Relaxed structures from a DFT study of Hf on Si's site at the coherent twin boundary on (111) in SiC (F-43m)

They can include metastable forms and reference structures, such as a clean host or a free molecule. Learned potentials proposed many of the starting structures, and made any amorphous part.

A guest at one site (C168HfSi167), relaxed in r2SCAN:
336
Lattice="9.2414 -5.3355 0 0 10.671 0 0 0 35.2273" pbc="T T T"
C 4.621 -2.667 1.881
C 7.701 -2.667 1.881
C 3.081 0 1.882
C 6.161 0 1.883
C 1.54 2.669 1.882
C 4.621 2.668 1.881
C 7.701 2.668 1.882
C 0 5.336 1.881
C 3.081 5.336 1.883
C 6.161 5.336 1.882
C 1.541 8.004 1.881
C 0 0 2.089
Si 6.161 -3.557 2.511
Si 4.623 -0.89 2.513
Si 7.701 -0.887 2.513
Si 3.081 1.779 2.511
Si 6.159 1.778 2.513
Si 1.54 4.449 2.513
Si 4.619 4.446 2.513
Si 0 7.114 2.511
Si 3.083 7.114 2.513
Si 1.555 -0.897 2.556
Si 0 1.796 2.556
Si 7.686 4.438 2.556
C 6.162 -3.557 4.401
C 1.557 -0.899 4.435
C 4.623 -0.891 4.403
C 7.702 -0.886 4.403
C 0 1.799 4.435
C 3.079 1.778 4.401
C 6.158 1.778 4.403
C 1.539 4.449 4.403
C 4.619 4.445 4.403
C 7.684 4.437 4.435
C 0 7.116 4.401
C 3.083 7.114 4.403
Si 7.699 -4.445 5.04
Si 3.09 -1.784 5.045
Si 6.163 -1.778 5.03
Si 1.542 0.891 5.04
Si 4.619 0.888 5.03
Si 7.7 0.892 5.03
Si 0 3.569 5.045
Si 3.078 3.557 5.03
Si 6.151 3.552 5.045
Si 1.541 6.227 5.03
Si 4.622 6.223 5.03
Si 0 8.891 5.04
C 7.7 -4.445 6.924
C 3.086 -1.781 6.927
C 6.162 -1.778 6.917
C 1.541 0.89 6.924
C 4.619 0.889 6.917
C 7.701 0.891 6.917
C 0 3.565 6.927
C 3.079 3.557 6.917
C 6.155 3.554 6.927
C 1.54 6.227 6.917
C 4.622 6.224 6.917
C 0 8.892 6.924
Si 6.161 0.001 7.549
Si 3.08 5.336 7.549
Si 4.624 -2.669 7.554
Si 7.702 -2.665 7.553
Si 0 0.001 7.553
Si 3.082 -0.001 7.553
Si 1.539 2.67 7.553
Si 4.617 2.666 7.554
Si 7.699 2.668 7.553
Si 0 5.341 7.554
Si 6.159 5.335 7.553
Si 1.542 8.003 7.553
C 4.622 -2.668 9.444
C 7.701 -2.666 9.444
C 0 0.001 9.444
C 3.081 0 9.444
C 6.16 0.001 9.441
C 1.54 2.669 9.444
C 4.618 2.667 9.444
C 7.7 2.668 9.444
C 0 5.339 9.444
C 3.08 5.336 9.441
C 6.16 5.336 9.444
C 1.54 8.004 9.444
Si 7.7 -4.446 10.068
Si 3.081 -1.779 10.068
Si 6.161 -1.778 10.069
Si 1.54 0.89 10.068
Si 4.62 0.889 10.069
Si 7.7 0.89 10.069
Si 0 3.559 10.068
Si 3.079 3.558 10.069
Si 6.159 3.557 10.068
Si 1.54 6.226 10.069
Si 4.62 6.225 10.069
Si 0 8.893 10.068
C 7.701 -4.446 11.953
C 3.08 -1.778 11.953
C 6.161 -1.778 11.954
C 1.54 0.89 11.953
C 4.62 0.89 11.954
C 7.7 0.89 11.954
C -0.001 3.558 11.953
C 3.08 3.558 11.954
C 6.16 3.557 11.953
C 1.54 6.225 11.954
C 4.62 6.225 11.954
C -0.001 8.893 11.953
Si 6.16 -3.556 12.58
Si 1.54 -0.889 12.58
Si 4.62 -0.889 12.581
Si 7.701 -0.889 12.581
Si -0.001 1.779 12.58
Si 3.08 1.779 12.58
Si 6.16 1.779 12.581
Si 1.54 4.447 12.581
Si 4.62 4.447 12.581
Si 7.7 4.447 12.58
Si -0.001 7.115 12.58
Si 3.08 7.115 12.581
C 6.16 -3.556 14.466
C 1.54 -0.889 14.466
C 4.62 -0.889 14.466
C 7.701 -0.889 14.466
C -0.001 1.779 14.466
C 3.08 1.779 14.466
C 6.16 1.779 14.466
C 1.54 4.447 14.466
C 4.62 4.447 14.466
C 7.701 4.447 14.466
C -0.001 7.115 14.466
C 3.08 7.115 14.466
Si 4.62 -2.667 15.093
Si 7.701 -2.667 15.093
Si -0.001 0.001 15.092
Si 3.08 0 15.093
Si 6.16 0.001 15.093
Si 1.54 2.668 15.093
Si 4.62 2.668 15.093
Si 7.701 2.668 15.093
Si -0.001 5.336 15.093
Si 3.08 5.336 15.093
Si 6.16 5.336 15.093
Si 1.54 8.004 15.093
C 4.62 -2.667 16.978
C 7.701 -2.667 16.978
C -0.001 0 16.978
C 3.08 0 16.978
C 6.16 0 16.978
C 1.54 2.668 16.978
C 4.62 2.668 16.978
C 7.701 2.668 16.978
C -0.001 5.336 16.978
C 3.08 5.336 16.978
C 6.16 5.336 16.978
C 1.54 8.004 16.978
Si 7.701 -4.446 17.605
Si 3.08 -1.778 17.605
Si 6.16 -1.778 17.605
Si 1.54 0.89 17.605
Si 4.62 0.89 17.605
Si 7.701 0.89 17.605
Si -0.001 3.557 17.605
Si 3.08 3.557 17.605
Si 6.16 3.557 17.605
Si 1.54 6.225 17.605
Si 4.62 6.225 17.605
Si -0.001 8.893 17.605
C 7.701 -4.446 19.491
C 3.08 -1.778 19.491
C 6.16 -1.778 19.491
C 1.54 0.89 19.491
C 4.62 0.89 19.491
C 7.701 0.89 19.491
C 0 3.557 19.491
C 3.08 3.557 19.491
C 6.16 3.557 19.491
C 1.54 6.225 19.491
C 4.62 6.225 19.491
C 0 8.893 19.491
Si 6.16 -3.557 20.117
Si 1.54 -0.889 20.117
Si 4.62 -0.889 20.117
Si 7.701 -0.889 20.117
Si -0.001 1.779 20.117
Si 3.08 1.779 20.117
Si 6.16 1.779 20.117
Si 1.54 4.447 20.117
Si 4.62 4.447 20.117
Si 7.701 4.447 20.117
Si -0.001 7.114 20.117
Si 3.08 7.114 20.117
C 6.16 -3.557 22.003
C 1.54 -0.889 22.003
C 4.62 -0.889 22.003
C 7.701 -0.889 22.003
C 0 1.779 22.003
C 3.08 1.779 22.003
C 6.161 1.779 22.003
C 1.54 4.447 22.003
C 4.62 4.447 22.003
C 7.701 4.447 22.003
C 0 7.114 22.003
C 3.08 7.114 22.003
Si 4.62 -2.668 22.629
Si 7.701 -2.668 22.629
Si 0 0 22.629
Si 3.08 0 22.629
Si 6.161 0 22.629
Si 1.54 2.668 22.629
Si 4.62 2.668 22.629
Si 7.701 2.668 22.629
Si 0 5.336 22.629
Si 3.08 5.336 22.629
Si 6.161 5.336 22.629
Si 1.54 8.003 22.629
C 4.62 -2.667 24.515
C 7.701 -2.668 24.514
C 0 0 24.514
C 3.08 0.001 24.514
C 6.161 0 24.515
C 1.54 2.668 24.514
C 4.621 2.668 24.515
C 7.701 2.668 24.514
C 0 5.336 24.515
C 3.08 5.336 24.515
C 6.161 5.336 24.514
C 1.54 8.003 24.514
Si 7.701 -4.446 25.146
Si 3.08 -1.778 25.144
Si 6.161 -1.778 25.146
Si 1.54 0.889 25.146
Si 4.621 0.889 25.146
Si 7.701 0.889 25.146
Si 0 3.556 25.144
Si 3.08 3.557 25.146
Si 6.161 3.558 25.145
Si 1.54 6.225 25.146
Si 4.62 6.225 25.146
Si 0 8.893 25.146
C 7.701 -4.446 27.037
C 3.079 -1.777 27.034
C 6.16 -1.778 27.037
C 1.54 0.889 27.037
C 4.621 0.89 27.037
C 7.701 0.889 27.037
C 0 3.555 27.034
C 3.081 3.557 27.037
C 6.163 3.558 27.034
C 1.54 6.224 27.037
C 4.62 6.225 27.037
C 0 8.893 27.037
Si 4.617 -2.666 27.659
Si 7.701 -2.668 27.661
Si 0 0 27.662
Si 3.08 0 27.661
Si 6.161 0 27.664
Si 1.54 2.668 27.661
Si 4.624 2.67 27.659
Si 7.701 2.668 27.661
Si 0 5.332 27.659
Si 3.081 5.336 27.664
Si 6.161 5.336 27.661
Si 1.54 8.004 27.661
C 4.613 -2.663 29.542
C 7.7 -2.668 29.547
C 0 0 29.549
C 3.081 0.002 29.547
C 1.542 2.667 29.547
C 4.628 2.672 29.542
C 7.703 2.667 29.547
C 0 5.327 29.542
C 6.161 5.337 29.547
C 1.539 8.003 29.547
C 6.161 0 29.551
C 3.081 5.336 29.551
Si 6.151 -3.551 30.164
Si 1.541 -0.889 30.175
Si 4.618 -0.887 30.177
Si 7.701 -0.892 30.177
Si 0 1.779 30.175
Si 3.09 1.784 30.164
Si 6.164 1.78 30.177
Si 1.541 4.443 30.177
Si 4.623 4.448 30.177
Si 7.701 4.446 30.175
Si 0 7.103 30.164
Si 3.078 7.115 30.177
C 6.14 -3.545 32.039
C 3.102 1.791 32.039
C 0 7.09 32.039
C 1.54 -0.888 32.065
C 4.616 -0.884 32.066
C 7.7 -0.895 32.066
C 0 1.778 32.065
C 6.167 1.78 32.066
C 1.542 4.44 32.066
C 7.702 4.447 32.065
C 4.625 4.451 32.066
C 3.074 7.116 32.066
Si 7.672 -4.429 32.665
Si 3.078 -1.777 32.697
Si 6.153 -1.774 32.694
Si 1.57 0.907 32.665
Si 4.628 0.895 32.694
Si 7.702 0.881 32.694
Si 0 3.554 32.697
Si 3.089 3.561 32.694
Si 6.164 3.559 32.697
Si 1.54 6.216 32.694
Si 4.614 6.23 32.694
Si 0 8.859 32.665
C 7.54 -4.353 34.518
C 1.702 0.983 34.518
C 0 8.706 34.518
C 3.075 -1.775 34.587
C 6.139 -1.756 34.586
C 4.651 0.898 34.586
C 7.694 0.859 34.586
C 0 3.551 34.587
C 3.103 3.579 34.586
C 6.166 3.56 34.587
C 1.548 6.195 34.586
C 4.591 6.234 34.586
Si 4.614 -2.664 35.217
Si 7.672 -2.637 35.211
Hf 0 0 35.223
Si 3.122 0.011 35.211
Si 6.161 0 35.218
Si 7.69 2.627 35.211
Si 1.57 2.699 35.211
Si 4.627 2.672 35.217
Si 0 5.328 35.217
Si 3.081 5.336 35.218
Si 6.12 5.346 35.211
Si 1.552 7.963 35.211
